Relaxed surfaces of Mo4O11 (R-3m)

Miller indices refer to the conventional cell with roughly a = 5.6 Å, c = 24.7 Å. A slab's termination, or an adsorbate's site, needn't be the most stable one. Unless it was free, the lattice is the bulk crystal's, which may come from another functional.

A (0001) slab (4 Mo and 11 O atoms), relaxed in RPBE with the first 9 atoms held:
15
Lattice="5.5526 0 0 -2.7763 4.8087 0 0 0 23.8321" pbc="T T F"
O 0 0 5.999
Mo 0 0 7.703
O 0 1.665 8.395
O -1.334 3.976 8.395
O 1.334 3.976 8.395
Mo 0 3.206 9.687
O 2.776 0 10.666
O -1.388 2.404 10.666
O 1.388 2.404 10.666
Mo 2.776 1.603 11.675
O 1.442 0.832 12.954
O 4.111 0.832 12.954
O 2.776 3.144 12.954
Mo 0 0 13.649
O 0 0 15.353

A (0001) slab with H added as an adsorbate (1 H, 12 Mo and 33 O atoms), relaxed in RPBE with the first 27 atoms held:
46
Lattice="0 9.6173 0 -8.3288 4.8087 0 0 0 23.8321" pbc="T T F"
O 0 0 5.999
O -2.776 4.809 5.999
O -5.553 9.617 5.999
Mo 0 0 7.703
Mo -2.776 4.809 7.703
Mo -5.553 9.617 7.703
O 0 1.665 8.395
O -6.886 3.976 8.395
O -4.219 3.976 8.395
O -1.334 3.976 8.395
O -2.776 6.474 8.395
O -6.995 8.785 8.395
O -4.11 8.785 8.395
O -1.442 8.785 8.395
O -5.553 11.283 8.395
Mo -5.553 3.206 9.687
Mo 0 3.206 9.687
Mo -2.776 8.014 9.687
O -4.164 2.404 10.666
O -1.388 2.404 10.666
O -5.553 4.809 10.666
O 0 4.809 10.666
O -6.941 7.213 10.666
O -4.164 7.213 10.666
O -1.388 7.213 10.666
O -2.776 9.617 10.666
O -6.941 12.022 10.666
Mo -2.79 1.611 11.646
Mo -5.537 6.421 11.646
Mo 0 6.396 11.646
O -2.751 3.137 12.974
O -6.92 5.622 13.017
O -4.227 5.627 12.962
O -1.339 5.665 12.968
O -5.569 7.952 12.962
O -0.007 8.012 12.978
O -4.092 10.434 12.968
O -1.394 10.415 12.98
O -6.987 10.475 12.974
Mo -2.774 4.809 13.648
Mo -5.55 9.619 13.649
Mo -8.325 4.811 13.683
O -2.773 4.823 15.361
O -5.539 9.613 15.361
O -8.281 4.834 15.57
H -0.623 9.257 16.159

A (0001) slab with H added as an adsorbate (1 H, 12 Mo and 33 O atoms), relaxed in RPBE with the first 27 atoms held:
46
Lattice="0 9.6173 0 -8.3288 4.8087 0 0 0 23.8321" pbc="T T F"
O 0 0 5.999
O -2.776 4.809 5.999
O -5.553 9.617 5.999
Mo 0 0 7.703
Mo -2.776 4.809 7.703
Mo -5.553 9.617 7.703
O 0 1.665 8.395
O -6.886 3.976 8.395
O -4.219 3.976 8.395
O -1.334 3.976 8.395
O -2.776 6.474 8.395
O -6.995 8.785 8.395
O -4.11 8.785 8.395
O -1.442 8.785 8.395
O -5.553 11.283 8.395
Mo -5.553 3.206 9.687
Mo 0 3.206 9.687
Mo -2.776 8.014 9.687
O -4.164 2.404 10.666
O -1.388 2.404 10.666
O -5.553 4.809 10.666
O 0 4.809 10.666
O -6.941 7.213 10.666
O -4.164 7.213 10.666
O -1.388 7.213 10.666
O -2.776 9.617 10.666
O -6.941 12.022 10.666
Mo -2.789 1.61 11.646
Mo -5.54 6.419 11.646
Mo 0 6.397 11.646
O -1.387 0.801 12.973
O -2.754 3.138 12.97
O -6.942 5.609 12.973
O -4.234 5.625 12.97
O -1.341 5.663 12.97
O -5.575 7.947 12.97
O 0 8.016 12.973
O -4.095 10.434 12.97
O -6.988 10.472 12.97
Mo -2.776 4.809 13.649
Mo -5.553 9.617 13.649
Mo 0 0 13.692
O -2.776 4.809 15.363
O -5.553 9.617 15.363
O 0 0 15.545
H 0 0 16.509

A (0001) slab (12 Mo and 33 O atoms), relaxed in RPBE with the first 27 atoms held:
45
Lattice="0 9.6173 0 -8.3288 4.8087 0 0 0 23.8321" pbc="T T F"
O 0 0 5.999
O -2.776 4.809 5.999
O -5.553 9.617 5.999
Mo 0 0 7.703
Mo -2.776 4.809 7.703
Mo -5.553 9.617 7.703
O 0 1.665 8.395
O -6.886 3.976 8.395
O -4.219 3.976 8.395
O -1.334 3.976 8.395
O -2.776 6.474 8.395
O -6.995 8.785 8.395
O -4.11 8.785 8.395
O -1.442 8.785 8.395
O -5.553 11.283 8.395
Mo -5.553 3.206 9.687
Mo 0 3.206 9.687
Mo -2.776 8.014 9.687
O -4.164 2.404 10.666
O -1.388 2.404 10.666
O -5.553 4.809 10.666
O 0 4.809 10.666
O -6.941 7.213 10.666
O -4.164 7.213 10.666
O -1.388 7.213 10.666
O -2.776 9.617 10.666
O -6.941 12.022 10.666
Mo -2.776 1.603 11.673
Mo -5.552 6.412 11.672
Mo 0 6.412 11.673
O -4.216 5.641 12.947
O -1.335 5.641 12.95
O -5.552 7.955 12.947
O 0 7.954 12.95
O -4.11 10.449 12.95
O -1.44 0.833 12.951
O -2.775 3.145 12.952
O -6.886 5.642 12.954
O -6.993 10.45 12.952
Mo -8.328 4.809 13.648
Mo -2.776 4.809 13.646
Mo -5.552 9.617 13.646
O -2.778 4.811 15.349
O -5.551 9.614 15.35
O -8.326 4.809 15.352
